Relaxed structures from a DFT study of a free-standing (110) film of 8 cation layers cut from monoclinic (P21/c) ZrO2; with 1 H2O taken up on each face per 39 Å² cell

They can include metastable forms, forms that only their symmetry keeps from distorting, and reference structures, such as a clean host or a free molecule. Many lattices were held, and may come from another functional. Learned potentials proposed many of the starting structures, and made any amorphous part.

A film (4 H, 34 O and 16 Zr atoms), relaxed in r2SCAN+rVV10:
54
Lattice="5.2913 0 0 -0.8144 7.2829 0 0 0 30.6" pbc="T T F"
H 2.954 3.717 7.021
O 3.466 4.406 7.459
H 2.464 5.621 8.24
O 0.54 1.996 8.817
O 3.3 1.987 8.827
O 2.189 6.37 8.828
Zr 4.603 3.703 9.021
Zr 4.613 0.407 9.324
O -0.515 5.854 9.31
O 1.118 4.07 10.142
Zr 1.995 2.233 10.395
Zr 1.109 6.032 10.652
O 3.714 3.524 10.796
O 0.711 0.537 10.941
O 3.347 0.455 10.974
O -0.254 5.526 12.381
O 2.381 5.587 12.364
O 1.974 2.661 12.492
Zr 4.623 0.011 12.663
Zr 3.724 3.855 12.828
O 4.61 2.023 13.115
O 1.102 0.288 13.831
Zr 1.152 5.735 14.127
Zr 1.098 2.299 14.3
O -0.138 4.073 14.54
O 2.936 6.926 14.456
O 2.508 4.014 14.609
O 2.375 1.834 15.985
O 5.021 1.775 16.054
O 1.133 6.205 16.139
Zr 3.785 3.55 16.293
Zr 3.731 0.114 16.467
O 3.781 5.56 16.764
O 0.274 3.825 17.478
Zr 1.159 1.994 17.767
Zr 0.261 5.836 17.931
O 2.91 3.187 18.103
O 2.503 0.261 18.231
O 5.138 0.322 18.213
O 1.537 5.394 19.62
O 4.174 5.31 19.653
O 1.169 2.325 19.798
Zr 2.961 7.1 19.942
Zr 2.889 3.616 20.199
O 3.765 1.778 20.454
Zr 0.271 5.441 21.271
O -0.705 7.277 21.283
Zr 0.281 2.146 21.574
O 1.584 3.86 21.768
O 4.344 3.852 21.778
O 1.882 6.76 21.767
H 2.421 0.225 22.356
O 1.414 1.442 23.138
H 1.926 2.128 23.579

A film (4 H, 34 O and 16 Zr atoms), relaxed in r2SCAN+rVV10:
54
Lattice="5.2913 0 0 -0.8144 7.2829 0 0 0 30.9" pbc="T T F"
H 4.029 5.012 7.012
O 3.716 4.323 7.601
H 2.445 5.608 8.547
O 0.582 1.985 9.126
O 3.34 1.997 9.149
O 2.224 6.365 9.121
Zr 4.647 3.7 9.289
Zr 4.65 0.419 9.639
O -0.475 5.876 9.602
O 1.127 4.075 10.428
Zr 2.029 2.245 10.697
Zr 1.125 6.038 10.965
O 3.718 3.571 11.08
O 0.736 0.544 11.257
O 3.366 0.45 11.276
O -0.228 5.537 12.68
O 2.402 5.595 12.672
O 2.004 2.665 12.791
Zr 4.644 0.019 12.969
Zr 3.748 3.862 13.114
O 4.639 2.034 13.405
O 1.12 0.295 14.14
Zr 1.175 5.743 14.434
Zr 1.124 2.309 14.6
O -0.114 4.081 14.838
O 2.954 6.941 14.759
O 2.533 4.022 14.906
O 2.399 1.846 16.286
O 5.045 1.788 16.353
O 1.161 6.213 16.443
Zr 3.808 3.562 16.591
Zr 3.756 0.127 16.771
O 3.808 5.573 17.061
O 0.295 3.837 17.78
Zr 1.182 2.007 18.067
Zr 0.283 5.848 18.233
O 2.932 3.2 18.402
O 2.525 0.274 18.533
O 5.16 0.334 18.514
O 1.559 5.405 19.921
O 4.195 5.323 19.953
O 1.192 2.338 20.099
Zr 2.984 7.113 20.244
Zr 2.91 3.629 20.499
O 3.787 1.791 20.755
O 0.132 0.007 21.582
Zr 0.292 5.453 21.571
Zr 0.304 2.16 21.875
O 1.606 3.873 22.069
O 4.365 3.866 22.078
O 1.903 6.773 22.068
H 2.441 0.237 22.657
O 1.429 1.451 23.442
H 1.939 2.135 23.888

A film (4 H, 34 O and 16 Zr atoms), relaxed in r2SCAN+rVV10:
54
Lattice="5.2913 0 0 -0.8144 7.2829 0 0 0 30.6" pbc="T T F"
H 2.909 3.685 7.011
O 3.421 4.373 7.447
H 2.423 5.588 8.228
O 0.499 1.963 8.802
O 3.258 1.954 8.813
O 2.148 6.337 8.816
Zr 4.559 3.668 9.008
Zr 4.573 0.374 9.311
O -0.557 5.821 9.297
O 1.074 4.036 10.13
Zr 1.954 2.199 10.382
Zr 1.066 5.998 10.639
O 3.671 3.492 10.783
O 0.67 0.505 10.928
O 3.306 0.423 10.961
O -0.297 5.496 12.368
O 2.338 5.556 12.352
O 1.935 2.627 12.48
Zr 3.765 7.264 12.65
Zr 3.684 3.823 12.815
O 4.571 1.993 13.102
O 1.057 0.256 13.82
Zr 1.108 5.705 14.114
Zr 1.059 2.268 14.288
O 2.891 6.898 14.442
O -0.179 4.042 14.528
O 2.467 3.983 14.596
O 4.981 1.747 16.042
O 2.335 1.805 15.974
O 1.095 6.174 16.127
Zr 3.744 3.521 16.282
Zr 3.692 0.085 16.454
O 3.743 5.532 16.749
O 0.231 3.796 17.468
Zr 1.117 1.964 17.755
Zr 0.221 5.809 17.919
O 2.867 3.159 18.09
O 2.462 0.232 18.218
O 5.096 0.293 18.201
O 4.131 5.282 19.64
O 1.495 5.365 19.609
O 1.13 2.294 19.786
Zr 2.92 7.071 19.93
Zr 2.846 3.586 20.187
O 3.725 1.75 20.441
Zr 0.227 5.412 21.258
O -0.746 7.249 21.269
Zr 0.24 2.118 21.563
O 1.541 3.831 21.755
O 4.301 3.824 21.765
O 1.839 6.731 21.756
H 2.381 0.194 22.347
O 1.357 1.412 23.137
H 1.863 2.094 23.589
